Relaxed crystal structures

Ti8O15 (P-1), relaxed in r2SCAN+U:
{"group": "P-1", "cell": {"a": 5.562, "b": 7.135, "c": 13.422, "alpha": 100.69, "beta": 96.26, "gamma": 108.39}, "sites": [["Ti", "2i", 0.0088, 0.3121, 0.3084], ["Ti", "2i", 0.0313, 0.8199, 0.3134], ["Ti", "2i", 0.2697, 0.2775, 0.9519], ["Ti", "2i", 0.274, 0.7748, 0.9489], ["Ti", "2i", 0.327, 0.3924, 0.5628], ["Ti", "2i", 0.3278, 0.894, 0.5682], ["Ti", "2i", 0.3577, 0.5361, 0.1819], ["Ti", "2i", 0.3593, 0.0328, 0.1759], ["O", "2i", 0.0021, 0.6453, 0.8376], ["O", "2i", 0.0482, 0.2802, 0.4455], ["O", "2i", 0.068, 0.858, 0.0514], ["O", "2i", 0.085, 0.4452, 0.653], ["O", "2i", 0.1064, 0.0654, 0.2573], ["O", "2i", 0.2319, 0.1416, 0.611], ["O", "2i", 0.2663, 0.7671, 0.218], ["O", "2i", 0.2829, 0.326, 0.8216], ["O", "2i", 0.3001, 0.9299, 0.4219], ["O", "2i", 0.3073, 0.5495, 0.0258], ["O", "2i", 0.3506, 0.8553, 0.7173], ["O", "2i", 0.3788, 0.4815, 0.3124], ["O", "2i", 0.409, 0.2627, 0.1074], ["O", "2i", 0.4217, 0.0587, 0.9218], ["O", "2i", 0.4292, 0.6519, 0.524]]}

Ti3SnO8 (Immm), relaxed in r2SCAN+U:
{"group": "Immm", "cell": {"a": 6.054, "b": 6.562, "c": 6.565}, "sites": [["Ti", "2a", 0, 0, 0], ["Ti", "4f", 0.2512, 0.5, 0], ["Sn", "2b", 0, 0.5, 0.5], ["O", "4i", 0, 0, 0.3071], ["O", "4j", 0.5, 0, 0.3106], ["O", "8n", 0.2391, 0.1994, 0]]}

Na2Ti12O25 (P1), relaxed in r2SCAN+U:
{"group": "P1", "cell": {"a": 7.472, "b": 10.015, "c": 14.551, "alpha": 104.77, "beta": 90, "gamma": 111.88}, "sites": [["Na", "1a", -0.0107, -0.0219, 0.0072], ["Na", "1a", 0.0875, 0.675, 0.4714], ["Na", "1a", 0.3905, 0.2793, 0.5485], ["Na", "1a", 0.5916, 0.6857, 0.4663], ["Ti", "1a", 0.0576, 0.6158, 0.0996], ["Ti", "1a", 0.078, 0.6582, 0.8586], ["Ti", "1a", 0.1481, 0.2945, 0.3311], ["Ti", "1a", 0.1864, 0.3729, 0.7463], ["Ti", "1a", 0.2235, 0.948, 0.7991], ["Ti", "1a", 0.2552, 0.0102, 0.2131], ["Ti", "1a", 0.2935, 0.5863, 0.2662], ["Ti", "1a", 0.3341, 0.6652, 0.6833], ["Ti", "1a", 0.3989, 0.2994, 0.1533], ["Ti", "1a", 0.4215, 0.3436, 0.9124], ["Ti", "1a", 0.485, 0.9712, 0.6298], ["Ti", "1a", 0.4963, 0.9938, 0.3851], ["Ti", "1a", 0.5576, 0.6157, 0.1003], ["Ti", "1a", 0.5801, 0.6596, 0.8599], ["Ti", "1a", 0.6463, 0.2942, 0.3301], ["Ti", "1a", 0.6863, 0.3739, 0.7459], ["Ti", "1a", 0.7234, 0.9473, 0.7997], ["Ti", "1a", 0.7557, 0.0112, 0.2142], ["Ti", "1a", 0.7928, 0.587, 0.2658], ["Ti", "1a", 0.8301, 0.6648, 0.6823], ["Ti", "1a", 0.9009, 0.3004, 0.1542], ["Ti", "1a", 0.9213, 0.343, 0.913], ["Ti", "1a", 0.985, 0.9705, 0.6299], ["Ti", "1a", 0.998, 0.9945, 0.3849], ["O", "1a", 0.0237, 0.5478, 0.2286], ["O", "1a", 0.0262, 0.0523, 0.2496], ["O", "1a", 0.0401, 0.5855, 0.9671], ["O", "1a", 0.1029, 0.183, 0.6829], ["O", "1a", 0.0964, 0.6937, 0.7226], ["O", "1a", 0.1256, 0.2145, 0.4287], ["O", "1a", 0.1532, 0.8214, 0.1403], ["O", "1a", 0.1697, 0.3403, 0.1911], ["O", "1a", 0.1613, 0.8572, 0.9018], ["O", "1a", 0.1777, 0.3571, 0.8847], ["O", "1a", 0.2305, 0.961, 0.6627], ["O", "1a", 0.2501, 0.4621, 0.6444], ["O", "1a", 0.242, 0.983, 0.3454], ["O", "1a", 0.2519, 0.5006, 0.3726], ["O", "1a", 0.2834, 0.101, 0.1093], ["O", "1a", 0.3039, 0.6088, 0.1296], ["O", "1a", 0.313, 0.6268, 0.8252], ["O", "1a", 0.3119, 0.1375, 0.8696], ["O", "1a", 0.3737, 0.7408, 0.5825], ["O", "1a", 0.3805, 0.2611, 0.2869], ["O", "1a", 0.3925, 0.7736, 0.3338], ["O", "1a", 0.4342, 0.3739, 0.0454], ["O", "1a", 0.4535, 0.9079, 0.7661], ["O", "1a", 0.457, 0.4151, 0.788], ["O", "1a", 0.4802, 0.9773, 0.5065], ["O", "1a", 0.5228, 0.5456, 0.2274], ["O", "1a", 0.5256, 0.051, 0.246], ["O", "1a", 0.5458, 0.5876, 0.9684], ["O", "1a", 0.5791, 0.1832, 0.6827], ["O", "1a", 0.5888, 0.2134, 0.4273], ["O", "1a", 0.6012, 0.7033, 0.7265], ["O", "1a", 0.6677, 0.8216, 0.1436], ["O", "1a", 0.667, 0.3333, 0.1887], ["O", "1a", 0.676, 0.3516, 0.8839], ["O", "1a", 0.6964, 0.8591, 0.9038], ["O", "1a", 0.7105, 0.4612, 0.6431], ["O", "1a", 0.7343, 0.9703, 0.6639], ["O", "1a", 0.7468, 0.9945, 0.3505], ["O", "1a", 0.748, 0.4999, 0.3713], ["O", "1a", 0.8014, 0.6027, 0.1284], ["O", "1a", 0.8093, 0.6195, 0.8228], ["O", "1a", 0.8175, 0.1016, 0.1109], ["O", "1a", 0.8251, 0.1375, 0.8704], ["O", "1a", 0.8655, 0.7395, 0.5813], ["O", "1a", 0.8809, 0.2618, 0.2902], ["O", "1a", 0.8816, 0.7739, 0.333], ["O", "1a", 0.939, 0.3731, 0.0458], ["O", "1a", 0.953, 0.9067, 0.7625], ["O", "1a", 0.9558, 0.412, 0.7839], ["O", "1a", 0.9966, 0.9768, 0.5063]]}
